Relaxed surfaces of ZnHgO2 (I-4m2)

Miller indices refer to the conventional cell with roughly a = 3.3 Å, c = 12.1 Å. A slab's termination, or an adsorbate's site, needn't be the most stable one. Unless it was free, the lattice is the bulk crystal's, which may come from another functional.

A (110) slab (14 Hg, 28 O and 14 Zn atoms), relaxed in r2SCAN+rVV10 with the first 26 atoms held:
56
Lattice="6.4794 0 0 -3.2124 8.6022 0 0 0 30.243" pbc="T T F"
Zn 4.056 2.151 11.671
Zn -0.789 6.452 11.671
O 2.655 1.452 12.821
Hg 0.817 2.151 12.821
O -1.022 2.849 12.821
O 4.289 5.753 12.821
Hg 2.45 6.452 12.821
O 0.611 7.15 12.821
Zn 3.24 0 13.971
Zn -1.606 4.301 13.971
Hg 0 0 15.121
O 4.641 0.698 15.121
O 3.472 3.603 15.121
Hg 1.633 4.301 15.121
O -0.205 4.999 15.121
O -1.374 7.904 15.121
Zn 4.056 2.151 16.272
Zn -0.789 6.452 16.272
O 2.655 1.452 17.422
Hg 0.817 2.151 17.422
O -1.022 2.849 17.422
O 4.289 5.753 17.422
Hg 2.45 6.452 17.422
O 0.611 7.15 17.422
Zn 3.24 0 18.572
Zn -1.606 4.301 18.572
O -0.765 4.132 7.78
O 0.431 7.55 8.034
Hg 0.489 2.604 8.052
Zn -0.694 6.081 8.272
Hg 2.238 6.785 8.288
O 1.487 0.978 8.432
O 3.928 5.887 8.654
Zn 4.53 4.111 9.315
Zn 3.045 0.34 9.362
O 4.69 1.031 10.191
O -0.329 5.172 10.289
Hg 0.035 0.15 10.4
Hg 1.462 4.319 10.437
O 3.23 3.423 10.456
O -1.337 8.016 10.681
O 4.676 0.542 19.723
O 3.437 3.759 19.723
Hg 1.56 4.339 19.769
Hg -3.139 8.564 19.769
O -0.339 4.87 19.973
O -1.239 8.033 19.973
Zn -0.79 6.451 21.074
Zn 3.965 0.716 21.569
Zn 4.148 3.584 21.569
O 4.218 5.524 22.038
O 0.683 7.378 22.038
O 5.333 2.142 22.105
Hg 0.817 2.151 22.059
O 2.78 2.158 22.105
Hg 2.45 6.451 22.054

A (110) slab (7 Hg, 14 O and 7 Zn atoms), relaxed in r2SCAN+rVV10 with the first 12 atoms held:
28
Lattice="4.6009 0 0 -2.3004 6.0572 0 0 0 29.0928" pbc="T T F"
Hg 0 0 11.671
O 0 1.967 11.671
O 2.3 4.09 11.671
Zn 1.15 3.029 12.821
Hg 2.3 0 13.971
O 2.3 1.967 13.971
O 0 4.09 13.971
Zn -1.15 3.029 15.121
Hg 0 0 16.272
O 0 1.967 16.272
O 2.3 4.09 16.272
Zn 1.15 3.029 17.422
Hg 0 0 7.216
O -0.025 1.924 7.225
O 2.326 4.133 7.225
Zn 1.15 3.029 8.16
Hg 2.3 0 9.409
O 2.236 1.969 9.433
O 0.065 4.088 9.433
Zn -1.15 3.029 10.48
Hg 2.3 0 18.201
O 1.964 2.016 18.911
O 0.337 4.042 18.911
Zn -1.15 3.029 19.443
Zn 1.15 3.029 20.607
Hg 0 0 20.879
O -0.318 1.942 20.966
O 2.619 4.115 20.966

A (110) slab (7 Hg, 14 O and 7 Zn atoms), relaxed in r2SCAN+rVV10 with the first 12 atoms held:
28
Lattice="4.6009 0 0 -2.3004 6.0572 0 0 0 29.0928" pbc="T T F"
Hg 0 0 11.671
O 0 1.967 11.671
O 2.3 4.09 11.671
Zn 1.15 3.029 12.821
Hg 2.3 0 13.971
O 2.3 1.967 13.971
O 0 4.09 13.971
Zn -1.15 3.029 15.121
Hg 0 0 16.272
O 0 1.967 16.272
O 2.3 4.09 16.272
Zn 1.15 3.029 17.422
Hg 0 0 7.22
O -0.037 1.924 7.238
O 2.338 4.133 7.238
Zn 1.15 3.029 8.157
Hg 2.3 0 9.408
O 2.233 1.969 9.435
O 0.067 4.088 9.435
Zn -1.15 3.029 10.48
Hg 2.3 0 18.311
O 1.961 2.026 18.918
O 0.339 4.031 18.918
Zn -1.15 3.029 19.468
Zn 1.15 3.029 20.628
Hg 0 0 20.908
O -0.32 1.945 20.991
O 2.62 4.113 20.991

A (211) slab (16 Hg, 32 O and 16 Zn atoms), relaxed in r2SCAN+rVV10 with the first 24 atoms held:
64
Lattice="6.4794 0 0 1.5789 13.6991 0 0 0 25.6963" pbc="T T F"
Zn 2.423 0.867 11.404
Zn 6.452 7.716 11.404
O 2.19 4.647 11.53
O 6.22 11.496 11.53
Hg 4.029 5.304 11.765
Hg 1.579 12.154 11.765
O 5.868 5.962 11.999
O 3.418 12.812 11.999
Zn 0.789 4.918 12.848
Zn 4.819 11.768 12.848
O 3.007 1.848 12.975
O 7.036 8.698 12.975
Hg 4.846 2.506 13.209
Hg 2.396 9.356 13.209
O 6.685 3.164 13.444
O 4.234 10.013 13.444
Zn 1.606 2.12 14.293
Zn 5.635 8.969 14.293
O 1.374 5.9 14.419
O 5.403 12.749 14.419
Hg 3.212 6.557 14.654
Hg 7.242 13.407 14.654
O 1.022 0.366 14.888
O 5.051 7.215 14.888
O 6.556 7.548 7.22
O 2.726 0.065 7.567
Hg 0.793 0.389 7.625
O 5.312 0.595 7.81
Hg 4.796 7.154 7.964
Zn 3.588 1.505 8.407
Zn 1.298 6.841 8.429
Zn 6.125 12.646 8.399
O 5.181 11.035 8.574
O 3.465 3.345 8.782
Hg 5.248 4.244 8.87
O 3.114 6.601 8.899
Hg 3.235 11.329 8.877
O 0.593 5.006 8.971
O 7.77 11.604 9.267
Zn 1.863 3.823 9.786
Zn 6.339 10.177 9.93
O 1.108 8.437 10.002
O 3.983 0.652 10.266
O 1.255 1.984 10.323
Hg 5.84 1.357 10.409
Hg 3.09 8.603 10.363
O 5.043 8.791 10.634
Zn 6.343 6.055 15.612
Zn 3.966 12.717 15.598
O 5.36 4.36 15.882
Hg 3.528 3.75 16.061
O 6.004 9.604 16.144
O 1.747 2.879 16.152
Hg 1.298 10.492 16.347
O 3.154 11.229 16.408
Zn 4.269 9.673 16.8
Zn 1.276 1.107 16.967
Zn 6.719 3.763 17.114
O 2.815 0.076 17.282
O 0.671 5.617 17.398
Hg 4.527 1.049 17.513
Hg 1.962 7.11 17.593
O 2.93 8.798 17.723
O 6.285 1.955 17.821

A (112) slab (7 Hg, 14 O and 7 Zn atoms), relaxed in r2SCAN+rVV10:
28
Lattice="4.6009 0 0 0 6.4794 0 0 0 28.44" pbc="T T F"
O 4.071 3.294 6.819
Hg 4.385 5.031 7.61
Zn 3.77 1.905 7.974
O 0.152 0.358 8.343
O 2.262 2.209 9.167
Zn 1.212 0.764 9.926
Hg 2.279 4.044 9.884
O 2.367 5.872 10.606
O 4.599 1.381 11.322
Hg 0.027 3.209 12.053
Zn 3.5 6.445 12.076
O 0.041 5.042 12.774
O 2.325 0.563 13.503
Hg 2.332 2.396 14.22
Zn 1.195 5.635 14.22
O 2.325 4.228 14.937
O 0.041 6.229 15.666
Hg 0.027 1.582 16.387
Zn 3.5 4.825 16.364
O 4.599 3.41 17.118
O 2.367 5.398 17.834
Zn 1.212 4.028 18.514
Hg 2.279 0.747 18.556
O 2.262 2.582 19.273
O 0.152 4.433 20.097
Zn 3.77 2.886 20.466
Hg 4.385 6.24 20.83
O 4.071 1.497 21.621
